Relaxed surfaces of FeAl2B2 (P4/mbm)

Miller indices refer to the conventional cell with roughly a = 5.5 Å, c = 3.2 Å. A slab's termination, or an adsorbate's site, needn't be the most stable one. Unless it was free, the lattice is the bulk crystal's, which may come from another functional.

A (201) slab (20 Al, 20 B and 10 Fe atoms), relaxed in r2SCAN:
50
Lattice="5.4935 0 0 0 8.3557 0 0 0 23.3249" pbc="T T F"
B 3.538 2.619 7.153
B 4.702 6.797 7.153
Al 3.734 0.482 7.269
Al 4.506 4.66 7.269
Fe 5.466 2.376 7.56
Fe 2.775 6.554 7.56
B 2.106 2.029 7.723
B 0.64 6.207 7.723
Al 1.05 0.066 7.755
Al 1.697 4.244 7.755
B 4.894 0.95 9.133
B 3.347 5.128 9.133
Al 3.732 2.891 9.385
Al 4.508 7.069 9.385
Fe 2.767 0.553 9.602
Fe 5.474 4.731 9.602
Al 1.03 2.417 9.848
Al 1.717 6.594 9.848
B 0.632 0.177 10.019
B 2.115 4.355 10.019
B 4.897 3.335 11.217
B 3.343 7.513 11.217
Al 4.486 1.078 11.403
Al 3.755 5.256 11.403
Fe 2.747 2.938 11.662
Fe 0 7.116 11.662
Al 1.739 0.62 11.922
Al 1.008 4.798 11.922
B 0.596 2.541 12.108
B 2.151 6.719 12.108
B 3.378 1.521 13.306
B 4.862 5.699 13.306
Al 4.464 3.46 13.477
Al 3.776 7.638 13.477
Fe 0.02 1.145 13.723
Fe 2.727 5.323 13.723
Al 1.761 2.985 13.94
Al 0.986 7.163 13.94
B 2.147 0.748 14.192
B 0.6 4.926 14.192
Al 3.797 1.633 15.57
B 3.387 3.847 15.602
Al 4.443 5.811 15.57
B 4.853 8.025 15.602
Fe 0.028 3.5 15.765
Fe 2.719 7.678 15.765
Al 0.987 1.217 16.056
Al 1.759 5.394 16.056
B 1.955 3.257 16.172
B 0.792 7.435 16.172

A (201) slab with Al2 beyond the crystal's formula (22 Al, 20 B and 10 Fe atoms, net moment 3.3 μB), relaxed in r2SCAN:
52
Lattice="5.4935 0 0 0 8.3557 0 0 0 26.0241" pbc="T T F"
Al 1.619 7.198 7.206
B 3.461 7.418 8.346
B 4.678 3.153 8.503
Al 4.502 1.003 8.59
Al 3.776 5.275 8.61
Fe 2.759 2.977 8.899
Fe 5.485 7.113 8.93
B 0.627 2.608 9.081
Al 1.036 4.834 9.114
Al 1.698 0.66 9.154
B 2.145 6.727 9.311
B 3.349 1.531 10.473
B 4.903 5.706 10.483
Al 4.498 3.474 10.736
Al 3.751 7.635 10.688
Fe 5.471 1.133 10.945
Fe 2.763 5.326 10.944
Al 1.718 2.994 11.199
Al 1.026 7.166 11.224
B 2.127 0.743 11.372
B 0.622 4.919 11.382
B 3.344 3.902 12.568
B 4.89 8.077 12.565
Al 3.754 1.647 12.749
Al 4.486 5.824 12.751
Fe 0 3.504 13.012
Fe 2.747 7.682 13.012
Al 1.007 1.185 13.273
Al 1.74 5.362 13.275
B 2.149 3.106 13.456
B 0.603 7.287 13.459
B 4.871 2.09 14.643
B 3.367 6.265 14.652
Al 3.776 4.014 14.825
Al 4.468 8.198 14.8
Fe 2.731 1.682 15.08
Fe 0.022 5.876 15.079
Al 0.995 3.534 15.288
Al 1.743 7.73 15.336
B 0.591 1.303 15.541
B 2.144 5.478 15.551
B 3.348 0.281 16.713
Al 4.457 2.174 16.91
B 4.867 4.401 16.943
Al 3.796 6.348 16.871
Fe 2.735 4.031 17.125
Fe 0.009 8.251 17.094
Al 1.717 1.733 17.414
Al 0.992 6.005 17.435
B 0.816 3.856 17.521
B 2.032 7.947 17.678
Al 3.874 8.167 18.818

A (201) slab with Al12Fe2 beyond the crystal's formula (28 Al, 16 B and 10 Fe atoms, net moment 3.1 μB), relaxed in r2SCAN:
54
Lattice="5.4935 0 0 0 8.3557 0 0 0 27.092" pbc="T T F"
Al 4.756 3.956 7.161
Al 4.262 1.169 7.531
Al 1.729 4.892 7.584
Al 1.257 0.471 7.82
B 3.498 5.086 8.795
Al 4.501 7.118 9.082
Al 3.743 2.961 9.327
Fe 0.032 4.811 9.425
Fe 2.903 0.636 9.452
Al 1.078 2.505 9.661
B 2.135 4.45 9.745
Al 1.658 6.787 9.7
B 4.955 3.355 11.028
B 3.367 7.522 10.997
Al 3.748 5.278 11.197
Al 4.509 1.11 11.264
Fe 2.763 2.952 11.511
Fe 5.443 7.104 11.498
Al 1.716 0.608 11.712
Al 1.051 4.825 11.736
B 0.653 2.545 11.91
B 2.13 6.743 11.902
B 3.35 1.534 13.108
B 4.886 5.699 13.105
Al 4.49 3.455 13.288
Al 3.74 7.627 13.275
Fe 0 1.132 13.546
Fe 2.747 5.31 13.546
Al 1.754 2.993 13.817
Al 1.003 7.165 13.804
B 2.144 0.731 13.984
B 0.607 4.921 13.987
B 3.363 3.877 15.19
B 4.84 8.075 15.182
Al 3.777 1.657 15.38
Al 4.443 5.796 15.356
Fe 0.05 3.516 15.594
Fe 2.73 7.668 15.581
Al 0.984 1.155 15.828
Al 1.745 5.343 15.894
B 2.126 3.098 16.095
B 0.539 7.265 16.064
B 3.358 6.17 17.347
Al 3.836 3.833 17.392
Al 4.415 8.115 17.431
Fe 2.59 1.628 17.64
Fe 5.462 5.809 17.667
Al 1.751 7.659 17.765
Al 0.992 3.503 18.01
B 1.996 5.534 18.296
Al 4.236 1.794 19.272
Al 3.765 5.728 19.508
Al 1.232 1.096 19.561
Al 0.737 6.664 19.931
